Relaxed structures: Fm-3m PbS(100) on P43212 Y2Ge2O7(001)

5 cells of PbS(100) on 2 of Y2Ge2O7(001), with [031] along [110]; the film is strained by +2.3% and +2.3% in the plane and −0.5% along its normal. The learned potential PET-MAD placed the film on the substrate, for up to three pairs of terminations. DFT then relaxed up to 6 Å on each side of the interface, with the rest of the substrate held and the rest of the film rigid, and the same atoms of each slab alone.

The interface (24 Ge, 84 O, 40 Pb, 40 S and 24 Y atoms), relaxed in r2SCAN+rVV10:
212
Lattice="6.7994 6.7994 0 -6.7994 6.7994 0 0 0 56" pbc="T T F"
O -1.874 4.329 6.568
O -1.874 11.129 6.568
O -3.283 8.401 7.007
O 3.517 8.401 7.007
Y -2.643 6.213 7.272
Y 4.157 6.213 7.272
Ge -2.835 3.221 7.54
Ge -2.835 10.021 7.54
O -3.962 4.617 8.058
O 2.838 4.617 8.058
O -1.921 2.674 9.017
O -1.921 9.473 9.017
O -2.078 6.166 9.349
O 4.721 6.166 9.349
O 0.413 4.547 10.034
O 0.413 11.346 10.034
O -6.232 7.126 10.124
O 0.568 7.126 10.124
Y -4.297 5.666 10.238
Y 2.503 5.666 10.238
Ge -0.658 5.892 10.344
Ge -0.658 12.692 10.344
Y 0.832 2.493 10.613
Ge -2.7 9.151 10.569
Ge 4.099 9.151 10.569
Y 0.832 9.292 10.613
O 2.88 3.585 10.724
O 2.88 10.385 10.724
O -3.842 7.854 11.013
O 2.958 7.854 11.013
O -1.232 2.26 11.499
O -1.232 9.059 11.499
O -1.407 5.604 11.931
O 5.393 5.604 11.931
O -4.415 5.554 12.522
O 2.385 5.554 12.522
O 1.097 2.971 12.848
O 1.097 9.771 12.848
Ge 2.36 4.078 13.447
Y -4.401 7.645 13.386
Y 2.398 7.645 13.386
Ge 2.36 10.877 13.447
O 0.214 0.526 13.531
O 0.214 7.326 13.531
O -3.186 9.673 13.5
O 3.614 9.673 13.5
Y -1.001 2.555 13.644
Ge -1.04 6.121 13.583
Ge 5.76 6.121 13.583
Y -1.001 9.354 13.644
O -2.302 7.228 14.182
O 4.497 7.228 14.182
O -0.973 4.652 14.511
O -0.973 11.451 14.511
O -4.743 4.743 15.062
O 2.056 4.743 15.062
O -4.652 7.772 15.613
O 2.148 7.772 15.613
O -0.428 2.303 15.943
O -0.428 9.102 15.943
Ge 0.678 1.04 16.542
Y -2.554 7.801 16.481
Ge 0.678 7.839 16.542
Y 4.245 7.801 16.481
O -2.873 3.186 16.625
O -0.526 6.585 16.594
O 6.273 6.585 16.594
O -2.873 9.985 16.625
Ge -4.078 4.439 16.678
Y -0.845 4.401 16.739
Ge 2.722 4.439 16.678
Y -0.845 11.201 16.739
O -2.971 5.702 17.277
O 3.828 5.702 17.277
O 1.252 4.372 17.606
O 1.252 11.172 17.606
O 1.344 1.344 18.157
O 1.344 8.143 18.157
O -2.427 8.052 18.708
O 4.372 8.052 18.708
O -1.097 3.828 19.037
O -1.097 10.628 19.037
Ge -2.36 2.722 19.636
Y -2.398 5.954 19.575
Y 4.401 5.954 19.575
Ge -2.36 9.521 19.636
O -3.614 3.926 19.689
O 3.186 3.926 19.689
O -0.214 6.273 19.72
O -0.214 13.073 19.72
Y 1.001 4.245 19.834
Ge -5.76 7.478 19.773
Ge 1.04 7.478 19.773
Y 1.001 11.044 19.834
O -4.499 6.364 20.357
O 2.297 6.36 20.374
O 0.977 2.162 20.685
O 1.022 8.93 20.717
O -2.05 2.144 21.281
O -1.913 9.107 21.311
O -2.207 5.711 21.724
O 4.613 5.796 21.804
O 0.468 4.469 22.145
O 0.388 11.216 22.082
Ge -0.727 5.698 22.607
Y 2.499 5.891 22.596
O -6.24 6.995 22.556
Ge -0.65 12.535 22.606
O 0.426 6.993 22.664
Y -4.219 5.877 22.86
Y 0.828 9.135 22.907
Ge 3.988 9.211 22.859
Ge -2.694 9.31 22.894
Y 0.92 2.336 22.96
O 2.772 10.459 22.971
O 2.906 3.775 23.118
O -3.782 7.986 23.134
O 2.87 7.914 23.27
O -1.436 2.538 23.902
O -1.288 9.385 23.97
O -1.497 5.512 24.172
O -0.97 12.531 24.336
O 0.714 1.599 25.045
O -5.049 5.793 25.195
Ge -6.553 6.673 25.272
Ge -0.911 6.087 25.744
O 0.246 7.42 25.684
Y -1.026 2.474 26.063
Y -1.182 8.929 26.139
O -2.342 7.046 26.224
O -0.461 4.571 26.465
O 5.939 7.091 26.57
Pb -3.979 5.804 27.392
S 0.148 10.487 27.894
S -2.277 2.425 28.576
S -5.156 7.978 28.61
Pb 1.575 8.178 28.683
S 2.963 5.294 28.773
Pb 5.65 6.612 28.774
Pb 0.229 4.33 28.875
S -0.91 6.82 28.899
Pb -2.829 9.549 28.934
Pb -2.436 2.743 31.573
Pb -1.178 6.78 31.64
Pb -5.244 8.006 31.597
S 1.581 8.297 31.561
S -2.585 9.599 31.576
S -3.929 5.471 31.69
Pb 2.928 5.498 31.665
Pb 0.379 10.924 31.74
S 0.192 4.19 31.75
S 5.627 6.891 31.796
S -2.477 2.748 34.625
Pb 0.243 4.107 34.625
Pb -3.837 5.467 34.625
S 2.962 5.467 34.625
S -1.117 6.827 34.625
Pb 5.682 6.827 34.625
S -5.197 8.187 34.625
Pb 1.603 8.187 34.625
Pb -2.477 9.547 34.625
S 0.243 10.907 34.625
Pb -2.477 2.748 37.582
S 0.243 4.107 37.582
S -3.837 5.467 37.582
Pb 2.962 5.467 37.582
Pb -1.117 6.827 37.582
S 5.682 6.827 37.582
Pb -5.197 8.187 37.582
S 1.603 8.187 37.582
S -2.477 9.547 37.582
Pb 0.243 10.907 37.582
S -2.477 2.748 40.538
Pb 0.243 4.107 40.538
Pb -3.837 5.467 40.538
S 2.962 5.467 40.538
S -1.117 6.827 40.538
Pb 5.682 6.827 40.538
S -5.197 8.187 40.538
Pb 1.603 8.187 40.538
Pb -2.477 9.547 40.538
S 0.243 10.907 40.538
Pb -2.477 2.748 43.495
S 0.243 4.107 43.495
S -3.837 5.467 43.495
Pb 2.962 5.467 43.495
Pb -1.117 6.827 43.495
S 5.682 6.827 43.495
Pb -5.197 8.187 43.495
S 1.603 8.187 43.495
S -2.477 9.547 43.495
Pb 0.243 10.907 43.495
S -2.46 2.723 46.634
Pb 0.245 4.104 46.594
S 2.98 5.442 46.634
Pb -3.835 5.464 46.594
S -1.1 6.802 46.634
Pb 5.685 6.824 46.594
S -5.18 8.162 46.634
Pb 1.605 8.184 46.594
Pb -2.475 9.544 46.594
S 0.26 10.882 46.634
Pb -2.524 2.837 49.385
S 0.302 4.019 49.351
S -3.778 5.379 49.351
Pb 2.916 5.557 49.385
S 5.741 6.739 49.351
Pb -1.164 6.917 49.385
S 1.662 8.098 49.351
Pb -5.244 8.277 49.385
S -2.418 9.458 49.351
Pb 0.196 10.997 49.385

The strained slab of Fm-3m PbS(100) alone (40 Pb and 40 S atoms), relaxed in r2SCAN+rVV10:
80
Lattice="6.7994 6.7994 0 -6.7994 6.7994 0 0 0 34.56" pbc="T T F"
S -2.358 2.693 6.986
Pb 0.137 4.163 6.956
S 3.083 5.411 6.989
Pb -3.941 5.524 6.952
S -0.996 6.775 6.995
Pb 5.573 6.887 6.952
S -5.08 8.13 6.988
Pb 1.498 8.247 6.96
Pb -2.584 9.603 6.956
S 0.359 10.86 6.988
Pb -2.466 2.749 9.747
S 0.282 4.094 9.71
S -3.798 5.452 9.707
Pb 2.967 5.472 9.745
Pb -1.112 6.837 9.748
S 5.719 6.803 9.709
Pb -5.196 8.192 9.744
S 1.64 8.17 9.711
S -2.443 9.534 9.712
Pb 0.245 10.911 9.743
S -2.481 2.754 12.848
Pb 0.239 4.114 12.848
Pb -3.841 5.474 12.848
S 2.959 5.474 12.848
S -1.121 6.834 12.848
Pb 5.678 6.834 12.848
S -5.201 8.194 12.848
Pb 1.599 8.194 12.848
Pb -2.481 9.554 12.848
S 0.239 10.914 12.848
Pb -2.481 2.754 15.804
S 0.239 4.114 15.804
S -3.841 5.474 15.804
Pb 2.959 5.474 15.804
Pb -1.121 6.834 15.804
S 5.678 6.834 15.804
Pb -5.201 8.194 15.804
S 1.599 8.194 15.804
S -2.481 9.554 15.804
Pb 0.239 10.914 15.804
S -2.481 2.754 18.761
Pb 0.239 4.114 18.761
Pb -3.841 5.474 18.761
S 2.959 5.474 18.761
S -1.121 6.834 18.761
Pb 5.678 6.834 18.761
S -5.201 8.194 18.761
Pb 1.599 8.194 18.761
Pb -2.481 9.554 18.761
S 0.239 10.914 18.761
Pb -2.481 2.754 21.717
S 0.239 4.114 21.717
S -3.841 5.474 21.717
Pb 2.959 5.474 21.717
Pb -1.121 6.834 21.717
S 5.678 6.834 21.717
Pb -5.201 8.194 21.717
S 1.599 8.194 21.717
S -2.481 9.554 21.717
Pb 0.239 10.914 21.717
Pb 0.241 4.111 24.817
Pb -3.839 5.471 24.817
Pb 5.681 6.831 24.817
Pb 1.601 8.191 24.817
Pb -2.479 9.551 24.817
S -2.464 2.729 24.857
S 2.976 5.449 24.857
S -1.104 6.809 24.857
S -5.184 8.169 24.857
S 0.256 10.889 24.857
Pb -2.528 2.844 27.608
S 0.298 4.026 27.573
S -3.782 5.385 27.573
Pb 2.912 5.564 27.608
S 5.737 6.745 27.573
Pb -1.168 6.924 27.608
S 1.658 8.105 27.573
Pb -5.248 8.284 27.608
S -2.422 9.465 27.573
Pb 0.192 11.003 27.608
